Relaxed surfaces of CoSb (P63/mmc)

Miller indices refer to the conventional cell with roughly a = 3.9 Å, c = 5.2 Å. A slab's termination, or an adsorbate's site, needn't be the most stable one. Unless it was free, the lattice is the bulk crystal's, which may come from another functional.

A (20-21) slab (48 Co and 48 Sb atoms), relaxed in RPBE:
96
Lattice="11.1712 0 0 2.7392 15.4022 0 0 0 23.9481" pbc="T T F"
Sb 5.691 1.04 7.335
Sb 6.142 4.874 7.336
Sb 7.024 8.616 7.338
Sb 7.697 12.513 7.337
Sb 10.807 11.97 7.844
Co 8.913 10.234 8.016
Co 9.634 14.252 8.007
Co 7.566 2.809 8.062
Co 8.179 6.32 8.073
Sb 8.805 0.657 8.475
Sb 10.094 7.885 8.495
Sb 9.525 4.272 8.661
Sb 1.006 1.804 8.828
Sb 1.698 5.643 8.802
Sb 2.307 9.54 8.802
Sb 2.981 13.35 8.8
Co 5.199 3.052 8.889
Co 5.867 6.923 8.888
Co 6.618 10.694 8.869
Co 7.328 14.592 8.851
Co 10.995 10.032 9.466
Co 11.657 13.728 9.465
Co 3.443 7.356 9.638
Co 4.126 11.188 9.626
Co 4.775 14.996 9.708
Co 2.759 3.484 9.755
Co 10.751 0.095 10.231
Sb 3.93 1.255 10.17
Co 11.464 3.932 10.245
Co 12.094 7.731 10.231
Sb 6.026 12.823 10.187
Sb 4.638 5.144 10.263
Sb 5.301 9.005 10.276
Co 12.822 11.62 10.354
Sb 7.126 2.722 10.541
Sb 7.795 6.56 10.549
Sb 8.52 10.408 10.509
Sb 9.204 14.228 10.503
Co 8.381 0.479 11.108
Co 9.737 8.207 11.139
Co 10.47 12.043 11.104
Co 9.031 4.354 11.226
Sb 10.321 2.136 11.76
Sb 10.985 5.987 11.795
Co 5.87 0.92 11.923
Sb 11.664 9.823 11.908
Sb 12.399 13.703 11.914
Co 6.564 4.817 12.025
Sb 2.774 7.437 12.034
Co 7.244 8.668 11.993
Sb 3.509 11.316 12.041
Co 7.928 12.471 11.955
Sb 2.112 3.601 12.188
Sb 4.188 15.152 12.154
Co 3.403 1.383 12.722
Co 4.053 5.258 12.84
Co 4.703 9.096 12.844
Co 5.436 12.932 12.809
Sb 5.307 3.015 13.407
Sb 5.969 6.911 13.445
Sb 6.653 10.731 13.439
Sb 7.378 14.579 13.399
Co 2.351 9.519 13.594
Sb 7.796 0.593 13.685
Co 0.97 1.805 13.703
Co 1.682 5.642 13.717
Sb 9.872 12.134 13.672
Co 3.079 13.408 13.717
Sb 8.504 4.482 13.778
Sb 9.147 8.316 13.761
Co 9.674 2.253 14.193
Co 10.398 6.143 14.241
Co 11.047 9.951 14.322
Co 11.73 13.783 14.31
Co 3.516 7.411 14.483
Co 4.178 11.107 14.482
Sb 10.736 0.094 15.146
Co 7.235 2.685 15.059
Sb 11.428 3.933 15.12
Co 7.845 6.547 15.097
Sb 12.192 7.789 15.148
Co 8.555 10.446 15.079
Sb 12.866 11.599 15.147
Co 9.306 14.216 15.06
Sb 2.909 1.465 15.287
Sb 3.629 5.08 15.473
Sb 5.079 13.254 15.453
Co 4.867 2.928 15.886
Co 5.539 6.887 15.942
Co 6.26 10.906 15.932
Co 6.994 14.82 15.875
Sb 4.365 9.17 16.104
Sb 6.291 0.863 16.612
Sb 6.743 4.697 16.613
Sb 7.476 8.626 16.611
Sb 8.149 12.523 16.61

A (20-21) slab with H added as an adsorbate (48 Co, 1 H and 48 Sb atoms), relaxed in RPBE with the first 50 atoms held:
97
Lattice="11.1712 0 0 2.7392 15.4022 0 0 0 23.9481" pbc="T T F"
Sb 5.691 1.04 6.085
Sb 6.142 4.874 6.086
Sb 7.024 8.616 6.088
Sb 7.697 12.513 6.087
Sb 10.807 11.97 6.594
Co 7.566 2.809 6.812
Co 8.179 6.32 6.823
Co 8.913 10.234 6.766
Co 9.634 14.252 6.757
Sb 8.805 0.657 7.225
Sb 10.094 7.885 7.245
Sb 9.525 4.272 7.411
Sb 2.981 13.35 7.55
Sb 1.006 1.804 7.578
Co 5.199 3.052 7.639
Sb 1.698 5.643 7.552
Co 5.867 6.923 7.638
Sb 2.307 9.54 7.552
Co 6.618 10.694 7.619
Co 7.328 14.592 7.601
Co 10.995 10.032 8.216
Co 11.657 13.728 8.215
Co 3.443 7.356 8.388
Co 4.126 11.188 8.376
Co 2.759 3.484 8.505
Co 4.775 14.996 8.458
Sb 3.93 1.255 8.92
Sb 6.026 12.823 8.937
Co 10.751 0.095 8.981
Co 11.464 3.932 8.995
Sb 4.638 5.144 9.013
Co 12.094 7.731 8.981
Sb 5.301 9.005 9.026
Co 12.822 11.62 9.104
Sb 7.126 2.722 9.291
Sb 7.795 6.56 9.299
Sb 8.52 10.408 9.259
Sb 9.204 14.228 9.253
Co 8.381 0.479 9.858
Co 9.737 8.207 9.889
Co 10.47 12.043 9.854
Co 9.031 4.354 9.976
Sb 10.321 2.136 10.51
Sb 10.985 5.987 10.545
Co 5.87 0.92 10.673
Co 7.244 8.668 10.743
Sb 11.664 9.823 10.658
Co 7.928 12.471 10.705
Sb 12.399 13.703 10.664
Co 6.564 4.817 10.775
Sb 2.777 7.437 10.783
Sb 3.51 11.316 10.791
Sb 2.118 3.603 10.939
Sb 4.195 15.151 10.908
Co 3.412 1.381 11.47
Co 4.053 5.265 11.589
Co 4.705 9.097 11.587
Co 5.435 12.93 11.563
Sb 7.392 14.572 12.145
Sb 5.308 3.019 12.155
Sb 5.974 6.913 12.196
Sb 6.658 10.729 12.19
Co 2.352 9.515 12.335
Sb 7.797 0.601 12.418
Sb 9.862 12.142 12.412
Co 0.994 1.806 12.46
Sb 8.498 4.471 12.536
Co 1.683 5.65 12.465
Sb 9.163 8.314 12.5
Co 3.066 13.407 12.467
Co 9.684 2.241 12.948
Co 10.396 6.132 12.99
Co 11.049 9.967 13.072
Co 11.75 13.78 13.137
Co 3.516 7.431 13.238
Co 4.177 11.09 13.233
Co 7.228 2.666 13.813
Co 7.861 6.559 13.842
Co 8.567 10.436 13.826
Sb 10.776 0.109 13.907
Sb 11.441 3.931 13.866
Sb 12.183 7.793 13.897
Sb 12.881 11.574 13.907
Co 9.362 14.229 13.896
Sb 2.969 1.453 14.043
Sb 3.61 5.112 14.223
Sb 5.062 13.235 14.205
H 10.857 13.949 14.493
Co 4.876 3.005 14.631
Co 7.014 14.745 14.609
Co 5.544 6.892 14.688
Co 6.261 10.892 14.681
Sb 4.364 9.168 14.886
Sb 6.201 0.905 15.376
Sb 6.784 4.716 15.355
Sb 7.473 8.622 15.365
Sb 8.158 12.482 15.363

A (20-21) slab with H added as an adsorbate (48 Co, 1 H and 48 Sb atoms), relaxed in RPBE with the first 50 atoms held:
97
Lattice="11.1712 0 0 2.7392 15.4022 0 0 0 23.9481" pbc="T T F"
Sb 5.691 1.04 6.085
Sb 6.142 4.874 6.086
Sb 7.024 8.616 6.088
Sb 7.697 12.513 6.087
Sb 10.807 11.97 6.594
Co 7.566 2.809 6.812
Co 8.179 6.32 6.823
Co 8.913 10.234 6.766
Co 9.634 14.252 6.757
Sb 8.805 0.657 7.225
Sb 10.094 7.885 7.245
Sb 9.525 4.272 7.411
Sb 2.981 13.35 7.55
Sb 1.006 1.804 7.578
Co 5.199 3.052 7.639
Sb 1.698 5.643 7.552
Co 5.867 6.923 7.638
Sb 2.307 9.54 7.552
Co 6.618 10.694 7.619
Co 7.328 14.592 7.601
Co 10.995 10.032 8.216
Co 11.657 13.728 8.215
Co 3.443 7.356 8.388
Co 4.126 11.188 8.376
Co 2.759 3.484 8.505
Co 4.775 14.996 8.458
Sb 3.93 1.255 8.92
Sb 6.026 12.823 8.937
Co 10.751 0.095 8.981
Co 11.464 3.932 8.995
Sb 4.638 5.144 9.013
Co 12.094 7.731 8.981
Sb 5.301 9.005 9.026
Co 12.822 11.62 9.104
Sb 7.126 2.722 9.291
Sb 7.795 6.56 9.299
Sb 8.52 10.408 9.259
Sb 9.204 14.228 9.253
Co 8.381 0.479 9.858
Co 9.737 8.207 9.889
Co 10.47 12.043 9.854
Co 9.031 4.354 9.976
Sb 10.321 2.136 10.51
Sb 10.985 5.987 10.545
Co 5.87 0.92 10.673
Co 7.244 8.668 10.743
Sb 11.664 9.823 10.658
Co 7.928 12.471 10.705
Sb 12.399 13.703 10.664
Co 6.564 4.817 10.775
Sb 2.772 7.442 10.785
Sb 3.508 11.315 10.791
Sb 2.112 3.601 10.946
Sb 4.19 15.151 10.909
Co 3.404 1.388 11.474
Co 4.051 5.27 11.577
Co 4.704 9.097 11.583
Co 5.432 12.925 11.559
Sb 7.377 14.573 12.134
Sb 5.306 3.021 12.15
Sb 5.976 6.913 12.198
Sb 6.656 10.727 12.192
Co 2.347 9.521 12.337
Sb 7.8 0.599 12.444
Sb 9.851 12.141 12.434
Co 0.992 1.796 12.483
Sb 8.489 4.474 12.541
Co 1.686 5.653 12.469
Sb 9.169 8.298 12.489
Co 3.076 13.402 12.468
Co 9.684 2.255 12.946
Co 10.401 6.121 12.995
Co 11.043 9.96 13.07
Co 11.724 13.78 13.061
Co 3.521 7.449 13.238
Co 4.172 11.079 13.236
Co 7.202 2.676 13.827
Co 7.861 6.567 13.848
Co 8.565 10.396 13.821
Co 9.298 14.238 13.806
Sb 10.733 0.086 13.895
Sb 11.449 3.926 13.875
Sb 12.183 7.796 13.903
Sb 12.863 11.595 13.896
Sb 2.996 1.417 14.051
Sb 3.631 5.124 14.187
Sb 5.037 13.222 14.21
Co 6.988 14.691 14.61
Co 4.868 3.018 14.734
Co 5.539 6.896 14.691
Co 6.267 10.903 14.681
Sb 4.357 9.178 14.911
Sb 8.219 12.466 15.341
Sb 6.159 0.883 15.38
Sb 6.786 4.725 15.362
Sb 7.456 8.628 15.379
H 4.236 2.86 16.092

A (20-21) slab with S added as an adsorbate (48 Co, 1 S and 48 Sb atoms), relaxed in RPBE with the first 50 atoms held:
97
Lattice="11.1712 0 0 2.7392 15.4022 0 0 0 23.9481" pbc="T T F"
Sb 5.691 1.04 6.085
Sb 6.142 4.874 6.086
Sb 7.024 8.616 6.088
Sb 7.697 12.513 6.087
Sb 10.807 11.97 6.594
Co 7.566 2.809 6.812
Co 8.179 6.32 6.823
Co 8.913 10.234 6.766
Co 9.634 14.252 6.757
Sb 8.805 0.657 7.225
Sb 10.094 7.885 7.245
Sb 9.525 4.272 7.411
Sb 2.981 13.35 7.55
Sb 1.006 1.804 7.578
Co 5.199 3.052 7.639
Sb 1.698 5.643 7.552
Co 5.867 6.923 7.638
Sb 2.307 9.54 7.552
Co 6.618 10.694 7.619
Co 7.328 14.592 7.601
Co 10.995 10.032 8.216
Co 11.657 13.728 8.215
Co 3.443 7.356 8.388
Co 4.126 11.188 8.376
Co 2.759 3.484 8.505
Co 4.775 14.996 8.458
Sb 3.93 1.255 8.92
Sb 6.026 12.823 8.937
Co 10.751 0.095 8.981
Co 11.464 3.932 8.995
Sb 4.638 5.144 9.013
Co 12.094 7.731 8.981
Sb 5.301 9.005 9.026
Co 12.822 11.62 9.104
Sb 7.126 2.722 9.291
Sb 7.795 6.56 9.299
Sb 8.52 10.408 9.259
Sb 9.204 14.228 9.253
Co 8.381 0.479 9.858
Co 9.737 8.207 9.889
Co 10.47 12.043 9.854
Co 9.031 4.354 9.976
Sb 10.321 2.136 10.51
Sb 10.985 5.987 10.545
Co 5.87 0.92 10.673
Co 7.244 8.668 10.743
Sb 11.664 9.823 10.658
Co 7.928 12.471 10.705
Sb 12.399 13.703 10.664
Co 6.564 4.817 10.775
Sb 2.772 7.444 10.785
Sb 3.513 11.313 10.798
Sb 2.118 3.59 10.926
Sb 4.199 15.158 10.894
Co 3.406 1.382 11.47
Co 4.057 5.251 11.585
Co 4.703 9.103 11.608
Co 5.452 12.931 11.557
Sb 5.313 3.011 12.156
Sb 5.976 6.911 12.192
Sb 6.673 10.727 12.203
Sb 7.391 14.579 12.151
Sb 7.8 0.58 12.438
Co 0.952 1.809 12.434
Co 1.69 5.616 12.441
Co 2.338 9.528 12.374
Sb 9.873 12.147 12.399
Co 3.108 13.425 12.438
Sb 8.504 4.501 12.535
Sb 9.133 8.301 12.48
Co 9.666 2.26 12.939
Co 10.406 6.16 13.001
Co 11.735 13.765 13.072
Co 3.52 7.387 13.219
Co 11.075 9.926 13.229
Co 4.204 11.129 13.239
Co 7.247 2.686 13.795
Co 9.309 14.194 13.826
Sb 10.727 0.094 13.884
Sb 11.418 3.936 13.871
Co 7.841 6.572 13.874
Sb 12.231 7.703 13.935
Sb 12.936 11.66 13.922
Sb 2.862 1.494 14.024
Co 8.663 10.452 13.951
Sb 3.626 5.037 14.213
Sb 5.129 13.269 14.206
Co 4.864 2.873 14.636
Co 6.995 14.92 14.613
Co 5.504 6.838 14.671
Co 6.313 10.879 14.68
Sb 4.364 9.165 14.834
S 10.306 10.053 15.23
Sb 6.347 0.861 15.368
Sb 6.733 4.673 15.359
Sb 7.411 8.578 15.44
Sb 8.074 12.618 15.421

A (20-21) slab with S added as an adsorbate (48 Co, 1 S and 48 Sb atoms), relaxed in RPBE with the first 50 atoms held:
97
Lattice="11.1712 0 0 2.7392 15.4022 0 0 0 23.9481" pbc="T T F"
Sb 5.691 1.04 6.085
Sb 6.142 4.874 6.086
Sb 7.024 8.616 6.088
Sb 7.697 12.513 6.087
Sb 10.807 11.97 6.594
Co 7.566 2.809 6.812
Co 8.179 6.32 6.823
Co 8.913 10.234 6.766
Co 9.634 14.252 6.757
Sb 8.805 0.657 7.225
Sb 10.094 7.885 7.245
Sb 9.525 4.272 7.411
Sb 2.981 13.35 7.55
Sb 1.006 1.804 7.578
Co 5.199 3.052 7.639
Sb 1.698 5.643 7.552
Co 5.867 6.923 7.638
Sb 2.307 9.54 7.552
Co 6.618 10.694 7.619
Co 7.328 14.592 7.601
Co 10.995 10.032 8.216
Co 11.657 13.728 8.215
Co 3.443 7.356 8.388
Co 4.126 11.188 8.376
Co 2.759 3.484 8.505
Co 4.775 14.996 8.458
Sb 3.93 1.255 8.92
Sb 6.026 12.823 8.937
Co 10.751 0.095 8.981
Co 11.464 3.932 8.995
Sb 4.638 5.144 9.013
Co 12.094 7.731 8.981
Sb 5.301 9.005 9.026
Co 12.822 11.62 9.104
Sb 7.126 2.722 9.291
Sb 7.795 6.56 9.299
Sb 8.52 10.408 9.259
Sb 9.204 14.228 9.253
Co 8.381 0.479 9.858
Co 9.737 8.207 9.889
Co 10.47 12.043 9.854
Co 9.031 4.354 9.976
Sb 10.321 2.136 10.51
Sb 10.985 5.987 10.545
Co 5.87 0.92 10.673
Co 7.244 8.668 10.743
Sb 11.664 9.823 10.658
Co 7.928 12.471 10.705
Sb 12.399 13.703 10.664
Co 6.564 4.817 10.775
Sb 2.778 7.437 10.787
Sb 3.514 11.317 10.793
Sb 2.12 3.605 10.932
Sb 4.199 15.149 10.896
Co 3.42 1.383 11.459
Co 4.057 5.247 11.607
Co 4.713 9.097 11.607
Co 5.447 12.942 11.576
Sb 5.313 3.01 12.203
Sb 5.974 6.903 12.199
Sb 6.663 10.737 12.193
Sb 7.39 14.585 12.194
Co 2.367 9.52 12.347
Sb 7.796 0.592 12.382
Co 0.937 1.812 12.401
Sb 9.878 12.132 12.416
Sb 8.509 4.477 12.522
Co 1.69 5.632 12.47
Sb 9.135 8.326 12.53
Co 3.097 13.416 12.468
Co 9.676 2.234 12.962
Co 10.396 6.155 12.985
Co 11.057 9.948 13.076
Co 11.739 13.794 13.067
Co 3.525 7.371 13.229
Co 4.201 11.145 13.23
Co 7.273 2.682 13.84
Co 8.557 10.473 13.839
Co 9.348 14.202 13.838
Sb 10.742 0.086 13.9
Sb 11.408 3.946 13.867
Co 7.839 6.528 13.852
Sb 12.21 7.779 13.891
Sb 12.887 11.605 13.883
Sb 2.85 1.482 13.957
Sb 3.677 5.006 14.248
Sb 5.156 13.31 14.23
Co 5.539 6.852 14.704
Co 6.27 10.939 14.694
Co 4.907 2.745 14.772
Sb 4.406 9.162 14.786
Co 7.095 14.989 14.755
Sb 6.722 4.665 15.372
Sb 7.484 8.626 15.362
Sb 8.136 12.564 15.373
Sb 7.001 0.733 15.455
S 4.704 1.146 16.358
